Relaxed structures from a DFT study of the aqueous equilibrium [Ag(H2O)4]⁺ + NO3⁻ ⇌ [Ag(NO3)(H2O)3] + H2O; ligand, in any protonation state: nitrate

They can include metastable forms and fragments. Learned potentials proposed many of the starting structures.

A dissolved species (1 Ag, 4 H, 1 N and 5 O atoms, singlet), relaxed in B3LYP-D4 in a continuum of water:
11
pbc="F F F"
Ag 0.206 0.376 0.342
O 1.99 -1.007 0.017
N 1.577 -2.208 -0.072
O 2.395 -3.114 -0.281
O 0.359 -2.439 0.053
O -0.962 1.818 1.708
O -1.148 0.898 -1.627
H -1.123 2.666 1.262
H -0.792 0.438 -2.404
H -0.467 2.05 2.511
H -2.035 0.522 -1.51

A dissolved species (1 Ag, 2 H, 1 N and 4 O atoms, singlet), relaxed in B3LYP-D4 in a continuum of water:
8
pbc="F F F"
Ag 0.615 0.211 -0.131
O -1.032 1.237 0.872
N -2.148 0.611 0.78
O -2.186 -0.466 0.165
O -3.147 1.107 1.309
O 2.358 -0.657 -1.142
H 2.345 -1.629 -1.14
H 3.196 -0.413 -0.713

A dissolved species (1 Ag, 4 H, 1 N and 5 O atoms, singlet), relaxed in B3LYP-D4 in a continuum of water:
11
pbc="F F F"
Ag 0.486 -0.088 -0.089
O -0.484 -2.042 -0.762
N -1.553 -1.781 -1.402
O -1.877 -0.591 -1.577
O -2.242 -2.716 -1.834
O -0.68 1.311 1.52
O 2.376 1.237 -0.215
H -0.203 1.335 2.366
H 3.18 0.712 -0.364
H -1.541 0.918 1.738
H 2.537 1.704 0.621

A dissolved species (1 Ag, 4 H, 1 N and 5 O atoms, singlet), relaxed in B3LYP-D4 in a continuum of water:
11
pbc="F F F"
Ag -0.174 -0.206 0.155
O -1.976 -0.193 -1.247
N -2.092 0.969 -1.753
O -1.283 1.856 -1.416
O -3.002 1.189 -2.564
O 2.106 -0.516 -0.6
O 0.447 -0.249 2.399
H -0.275 -0.555 2.972
H 2.704 0.023 -0.057
H 1.164 -0.889 2.541
H 2.383 -1.43 -0.43

A dissolved species (1 Ag, 4 H, 1 N and 5 O atoms, singlet), relaxed in B3LYP-D4 in a continuum of water:
11
pbc="F F F"
Ag -0.219 0.132 1.171
O 1.029 -0.096 -1.087
N 0.494 -0.274 -2.208
O 1.094 0.056 -3.246
O -0.651 -0.792 -2.285
O 1.12 1.3 2.512
O -1.834 -1.015 0.138
H 2.048 1.243 2.23
H -2.684 -0.546 0.144
H 1.114 0.976 3.429
H -1.51 -0.985 -0.799

A dissolved species (1 Ag, 6 H, 1 N and 6 O atoms, singlet), relaxed in B3LYP-D4 in a continuum of water:
14
pbc="F F F"
Ag 0.162 0.288 0.592
O -0.342 -1.136 -1.446
N -0.659 -0.739 -2.594
O -1.064 0.439 -2.766
O -0.576 -1.513 -3.564
O -0.818 2.058 -0.577
O 2.397 0.007 1.389
O -0.715 -1.3 2.182
H 2.662 0.76 1.941
H -1.639 -1.515 1.979
H -0.161 2.748 -0.764
H -0.743 -0.913 3.071
H -0.94 1.573 -1.429
H 2.437 -0.758 1.985

A dissolved species (1 Ag, 4 H, 1 N and 5 O atoms, singlet), relaxed in B3LYP-D4 in a continuum of water:
11
pbc="F F F"
Ag 0.225 0.333 0.324
O 2.012 -1.061 0.145
N 1.611 -2.246 -0.094
O 2.448 -3.146 -0.249
O 0.387 -2.468 -0.164
O -0.963 1.781 1.686
O -1.13 0.967 -1.593
H -1.14 2.617 1.225
H -0.922 0.404 -2.355
H -0.463 2.036 2.479
H -2.065 0.784 -1.404

A dissolved species with 12 outer waters (1 Ag, 28 H, 1 N and 17 O atoms, singlet), relaxed in B3LYP-D4 in a continuum of water:
47
pbc="F F F"
Ag 0.708 0.269 1.304
O 3.333 -1.359 1.892
N 2.981 -1.753 0.775
O 3.639 -2.592 0.135
O 1.916 -1.292 0.243
O -0.579 1.43 2.685
O -0.123 0.888 -1.021
H -0.595 2.367 2.348
H 0.333 0.373 -1.728
H -0.152 1.492 3.582
H -0.958 0.396 -0.822
O -2.205 -0.628 -0.196
H -2.69 -0.272 0.586
H -2.846 -0.891 -0.894
O -0.533 -2.805 -0.093
H -1.127 -2.023 0.009
H 0.366 -2.442 0.013
O 0.779 1.842 4.97
H 1.114 2.709 4.627
H 0.234 2.066 5.739
O 1.603 4.102 3.658
H 0.902 4.158 2.968
H 1.575 4.954 4.119
O -0.426 3.95 1.768
H -1.21 4.512 1.861
H -0.249 3.875 0.79
O -3.433 -1.647 -2.457
H -3.634 -0.989 -3.14
H -2.548 -2.01 -2.705
O 2.952 -2.463 -2.676
H 3.145 -2.566 -1.723
H 2.4 -3.244 -2.92
O 1.008 -0.601 -3.04
H 1.178 -0.143 -3.876
H 1.782 -1.211 -2.9
O -3.102 0.388 2.188
H -3.726 1.129 2.165
H -2.239 0.788 2.448
O -0.859 -2.669 -2.82
H -0.295 -1.883 -3.006
H -0.742 -2.801 -1.845
O 0.134 3.562 -0.829
H -0.471 3.998 -1.448
H -0.005 2.588 -0.966
O 1.178 -4.435 -3.515
H 1.112 -5.217 -2.946
H 0.375 -3.899 -3.306

A dissolved species with 12 outer waters (1 Ag, 30 H, 1 N and 18 O atoms, singlet), relaxed in B3LYP-D4 in a continuum of water:
50
pbc="F F F"
Ag -0.296 0.033 0.043
O -0.228 -1.447 -1.776
N -1.309 -1.591 -2.442
O -2.292 -0.886 -2.152
O -1.347 -2.424 -3.352
O -0.709 2.386 -0.234
O 1.753 0.043 1.417
O -1.477 -0.628 2.083
H 1.36 0.491 2.199
H -2.337 -0.14 2.077
H 0.149 2.793 -0.513
H -0.915 -0.127 2.715
H -1.258 2.352 -1.058
H 1.865 -0.913 1.665
O -1.923 1.984 -2.638
H -2.091 1.03 -2.522
H -1.034 2.033 -3.072
O -0.669 -3.266 2.154
H -1.075 -2.371 2.105
H -0.897 -3.715 1.305
O 1.665 3.33 -1.168
H 2.308 2.609 -0.95
H 2.069 4.159 -0.872
O 0.196 1.18 3.407
H 0.362 1.329 4.349
H -0.387 1.92 3.105
O -1.107 -4.634 -0.212
H -1.819 -4.276 -0.764
H -0.276 -4.416 -0.699
O 0.648 2.263 -3.59
H 1.109 1.4 -3.454
H 0.992 2.809 -2.852
O 2.005 -0.075 -2.94
H 1.278 -0.632 -2.603
H 2.441 0.278 -2.131
O 3.113 1.095 -0.652
H 2.7 0.71 0.164
H 4.07 1.081 -0.504
O -1.588 2.904 2.239
H -1.282 2.831 1.295
H -1.688 3.851 2.419
O -3.633 1.06 2.032
H -4.206 1.037 2.813
H -3.025 1.823 2.178
O 1.95 -2.595 1.956
H 2.376 -2.804 2.801
H 1.005 -2.889 2.058
O 1.22 -3.807 -1.448
H 1.409 -4.235 -2.297
H 0.821 -2.943 -1.685
